Relaxed crystal structures

Hf5ZrC6 (C2/m), relaxed in r2SCAN:
{"group": "C2/m", "cell": {"a": 5.698, "b": 9.868, "c": 5.699, "beta": 109.48}, "sites": [["Hf", "2a", 0, 0, 0], ["Hf", "4g", 0, 0.3335, 0], ["Hf", "4h", 0, 0.1668, 0.5], ["Zr", "2d", 0, 0.5, 0.5], ["C", "4i", 0.2485, 0, 0.7513], ["C", "8j", 0.2486, 0.1676, 0.2488]]}

HfZrCN (P4/mmm), relaxed in r2SCAN:
{"group": "P4/mmm", "cell": {"a": 3.262, "c": 4.616}, "sites": [["Hf", "1a", 0, 0, 0], ["Zr", "1d", 0.5, 0.5, 0.5], ["C", "1c", 0.5, 0.5, 0], ["N", "1b", 0, 0, 0.5]]}

HfZrCS (P-3m1), relaxed in r2SCAN:
{"group": "P-3m1", "cell": {"a": 3.402, "c": 12.117}, "sites": [["Hf", "2d", "1/3", "2/3", 0.0988], ["Zr", "2d", "1/3", "2/3", 0.399], ["S", "2d", "1/3", "2/3", 0.7542], ["C", "1a", 0, 0, 0], ["C", "1b", 0, 0, 0.5]]}

Ca2Hf3ZrC4O2 (Pmma), relaxed in r2SCAN:
{"group": "Pmma", "cell": {"a": 4.673, "b": 4.674, "c": 14.295}, "sites": [["Zr", "2e", 0.25, 0, 0.0812], ["C", "2e", 0.25, 0, 0.2445], ["Ca", "2e", 0.25, 0, 0.416], ["O", "2e", 0.25, 0, 0.5899], ["Hf", "2e", 0.25, 0, 0.7561], ["C", "2e", 0.25, 0, 0.9167], ["C", "2f", 0.25, 0.5, 0.0823], ["Hf", "2f", 0.25, 0.5, 0.2436], ["O", "2f", 0.25, 0.5, 0.4101], ["Ca", "2f", 0.25, 0.5, 0.5844], ["C", "2f", 0.25, 0.5, 0.7568], ["Hf", "2f", 0.25, 0.5, 0.9187]]}

Sc2Hf3ZrC3N3 (Pmma), relaxed in r2SCAN:
{"group": "Pmma", "cell": {"a": 4.591, "b": 4.594, "c": 13.769}, "sites": [["Zr", "2e", 0.25, 0, 0.0864], ["C", "2e", 0.25, 0, 0.2525], ["Sc", "2e", 0.25, 0, 0.4206], ["N", "2e", 0.25, 0, 0.5826], ["Hf", "2e", 0.25, 0, 0.7432], ["N", "2e", 0.25, 0, 0.9147], ["C", "2f", 0.25, 0.5, 0.0835], ["Hf", "2f", 0.25, 0.5, 0.2556], ["N", "2f", 0.25, 0.5, 0.4187], ["Sc", "2f", 0.25, 0.5, 0.5794], ["C", "2f", 0.25, 0.5, 0.7474], ["Hf", "2f", 0.25, 0.5, 0.9149]]}

Sc2Hf3ZrC4N2 (Pmma), relaxed in r2SCAN:
{"group": "Pmma", "cell": {"a": 4.615, "b": 4.615, "c": 13.824}, "sites": [["Zr", "2e", 0.25, 0, 0.085], ["C", "2e", 0.25, 0, 0.2552], ["Sc", "2e", 0.25, 0, 0.4209], ["N", "2e", 0.25, 0, 0.5811], ["Hf", "2e", 0.25, 0, 0.7441], ["C", "2e", 0.25, 0, 0.914], ["C", "2f", 0.25, 0.5, 0.0849], ["Hf", "2f", 0.25, 0.5, 0.2558], ["N", "2f", 0.25, 0.5, 0.4189], ["Sc", "2f", 0.25, 0.5, 0.5793], ["C", "2f", 0.25, 0.5, 0.7459], ["Hf", "2f", 0.25, 0.5, 0.915]]}

Lu2Hf3ZrC3N3 (Pmma), relaxed in r2SCAN:
{"group": "Pmma", "cell": {"a": 4.655, "b": 4.655, "c": 14.019}, "sites": [["Zr", "2e", 0.25, 0, 0.0835], ["C", "2e", 0.25, 0, 0.2462], ["Lu", "2e", 0.25, 0, 0.4157], ["N", "2e", 0.25, 0, 0.5878], ["Hf", "2e", 0.25, 0, 0.751], ["N", "2e", 0.25, 0, 0.916], ["C", "2f", 0.25, 0.5, 0.0819], ["Hf", "2f", 0.25, 0.5, 0.2481], ["N", "2f", 0.25, 0.5, 0.4141], ["Lu", "2f", 0.25, 0.5, 0.5841], ["C", "2f", 0.25, 0.5, 0.7541], ["Hf", "2f", 0.25, 0.5, 0.9172]]}

Hf2ZrC2N (P4/nmm), relaxed in PBEsol:
{"group": "P4/nmm", "origin": 2, "cell": {"a": 3.243, "c": 13.805}, "sites": [["Hf", "2c", 0.25, 0.25, 0.0826], ["C", "2c", 0.25, 0.25, 0.252], ["Zr", "2c", 0.25, 0.25, 0.4145], ["N", "2c", 0.25, 0.25, 0.583], ["Hf", "2c", 0.25, 0.25, 0.7518], ["C", "2c", 0.25, 0.25, 0.9159]]}

Hf3Zr2TiC4N2 (Pmma), relaxed in PBEsol:
{"group": "Pmma", "cell": {"a": 4.546, "b": 4.544, "c": 13.672}, "sites": [["Ti", "2e", 0.25, 0, 0.0794], ["C", "2e", 0.25, 0, 0.2475], ["Zr", "2e", 0.25, 0, 0.4125], ["N", "2e", 0.25, 0, 0.5836], ["Hf", "2e", 0.25, 0, 0.7563], ["C", "2e", 0.25, 0, 0.9211], ["C", "2f", 0.25, 0.5, 0.0825], ["Hf", "2f", 0.25, 0.5, 0.2447], ["N", "2f", 0.25, 0.5, 0.4163], ["Zr", "2f", 0.25, 0.5, 0.5867], ["C", "2f", 0.25, 0.5, 0.7505], ["Hf", "2f", 0.25, 0.5, 0.9198]]}

Hf2ZrCN2 (P4/nmm), relaxed in r2SCAN:
{"group": "P4/nmm", "origin": 2, "cell": {"a": 3.237, "c": 13.809}, "sites": [["Hf", "2c", 0.25, 0.25, 0.0859], ["C", "2c", 0.25, 0.25, 0.2479], ["Zr", "2c", 0.25, 0.25, 0.4135], ["N", "2c", 0.25, 0.25, 0.5834], ["Hf", "2c", 0.25, 0.25, 0.7505], ["N", "2c", 0.25, 0.25, 0.9195]]}

Hf3Zr2TaC4N2 (Pmma), relaxed in PBEsol:
{"group": "Pmma", "cell": {"a": 4.557, "b": 4.556, "c": 13.695}, "sites": [["Ta", "2e", 0.25, 0, 0.0827], ["C", "2e", 0.25, 0, 0.2474], ["Zr", "2e", 0.25, 0, 0.4142], ["N", "2e", 0.25, 0, 0.5842], ["Hf", "2e", 0.25, 0, 0.7527], ["C", "2e", 0.25, 0, 0.9193], ["C", "2f", 0.25, 0.5, 0.0826], ["Hf", "2f", 0.25, 0.5, 0.2481], ["N", "2f", 0.25, 0.5, 0.4159], ["Zr", "2f", 0.25, 0.5, 0.5848], ["C", "2f", 0.25, 0.5, 0.75], ["Hf", "2f", 0.25, 0.5, 0.9179]]}

ScHf3Zr2C4N2 (Pmma), relaxed in r2SCAN:
{"group": "Pmma", "cell": {"a": 4.618, "b": 4.614, "c": 13.991}, "sites": [["Sc", "2e", 0.25, 0, 0.0811], ["C", "2e", 0.25, 0, 0.2553], ["Zr", "2e", 0.25, 0, 0.4115], ["N", "2e", 0.25, 0, 0.5813], ["Hf", "2e", 0.25, 0, 0.7562], ["C", "2e", 0.25, 0, 0.9124], ["C", "2f", 0.25, 0.5, 0.0838], ["Hf", "2f", 0.25, 0.5, 0.244], ["N", "2f", 0.25, 0.5, 0.4183], ["Zr", "2f", 0.25, 0.5, 0.5886], ["C", "2f", 0.25, 0.5, 0.7473], ["Hf", "2f", 0.25, 0.5, 0.9187]]}

Hf3Zr2TiC4N2 (P21/m), relaxed in PBEsol:
{"group": "P2_1/m", "cell": {"a": 6.423, "b": 3.212, "c": 13.679, "beta": 89.95}, "sites": [["Ti", "2e", 0.1237, 0.25, 0.0793], ["C", "2e", 0.125, 0.25, 0.2475], ["Zr", "2e", 0.1249, 0.25, 0.4122], ["N", "2e", 0.1247, 0.25, 0.5835], ["Hf", "2e", 0.1225, 0.25, 0.7566], ["C", "2e", 0.1166, 0.25, 0.921], ["Hf", "2e", 0.6274, 0.25, 0.0801], ["C", "2e", 0.6257, 0.25, 0.2497], ["Zr", "2e", 0.6254, 0.25, 0.4129], ["N", "2e", 0.6251, 0.25, 0.5835], ["Hf", "2e", 0.6265, 0.25, 0.7557], ["C", "2e", 0.6324, 0.25, 0.9174]]}

Hf2ZrC2N (P4/nmm), relaxed in r2SCAN:
{"group": "P4/nmm", "origin": 2, "cell": {"a": 3.268, "c": 13.902}, "sites": [["Hf", "2c", 0.25, 0.25, 0.0823], ["C", "2c", 0.25, 0.25, 0.2522], ["Zr", "2c", 0.25, 0.25, 0.4136], ["N", "2c", 0.25, 0.25, 0.5828], ["Hf", "2c", 0.25, 0.25, 0.7527], ["C", "2c", 0.25, 0.25, 0.9159]]}

Hf2ZrC2N (Immm), relaxed in r2SCAN:
{"group": "Immm", "cell": {"a": 3.273, "b": 9.828, "c": 4.618}, "sites": [["Zr", "2a", 0, 0, 0], ["Hf", "4g", 0, 0.3317, 0], ["N", "2c", 0.5, 0.5, 0], ["C", "4h", 0, 0.3307, 0.5]]}

Hf2ZrC2N (P63/mmc), relaxed in r2SCAN:
{"group": "P6_3/mmc", "cell": {"a": 3.262, "c": 32.213}, "sites": [["Hf", "2a", 0, 0, 0], ["C", "4f", "1/3", "2/3", 0.0419], ["Hf", "4f", "1/3", "2/3", 0.9171], ["C", "4e", 0, 0, 0.1255], ["Zr", "4f", "1/3", "2/3", 0.1667], ["N", "4f", "1/3", "2/3", 0.7918], ["Hf", "2b", 0, 0, 0.25]]}

Sc2Hf3ZrC3N3 (P3m1), relaxed in r2SCAN:
{"group": "P3m1", "cell": {"a": 3.249, "c": 15.874}, "sites": [["N", "1a", 0, 0, 0], ["Sc", "1b", "1/3", "2/3", 0.0806], ["N", "1c", "2/3", "1/3", 0.1625], ["Hf", "1a", 0, 0, 0.2474], ["C", "1b", "1/3", "2/3", 0.3265], ["Zr", "1c", "2/3", "1/3", 0.4166], ["C", "1a", 0, 0, 0.5026], ["Hf", "1b", "1/3", "2/3", 0.5854], ["C", "1c", "2/3", "1/3", 0.6734], ["Hf", "1a", 0, 0, 0.7528], ["N", "1b", "1/3", "2/3", 0.8374], ["Sc", "1c", "2/3", "1/3", 0.9197]]}

Hf2ZrCN2 (Immm), relaxed in r2SCAN:
{"group": "Immm", "cell": {"a": 3.241, "b": 9.754, "c": 4.58}, "sites": [["Zr", "2a", 0, 0, 0], ["Hf", "4g", 0, 0.3363, 0], ["C", "2c", 0.5, 0.5, 0], ["N", "4h", 0, 0.3298, 0.5]]}

Hf2ZrCN2 (P63/mmc), relaxed in r2SCAN:
{"group": "P6_3/mmc", "cell": {"a": 3.227, "c": 16.053}, "sites": [["C", "2a", 0, 0, 0], ["Hf", "4f", "1/3", "2/3", 0.0832], ["N", "4f", "1/3", "2/3", 0.838], ["Zr", "2b", 0, 0, 0.25]]}

Hf2ZrCN2 (C2/c), relaxed in r2SCAN:
{"group": "C2/c", "cell": {"a": 5.619, "b": 9.736, "c": 5.622, "beta": 109.63}, "sites": [["C", "4e", 0, 0.0799, 0.25], ["N", "4e", 0, 0.4208, 0.25], ["N", "4e", 0, 0.7504, 0.25], ["Zr", "4d", 0.25, 0.25, 0.5], ["Hf", "8f", 0.2541, 0.5813, 0.4966]]}
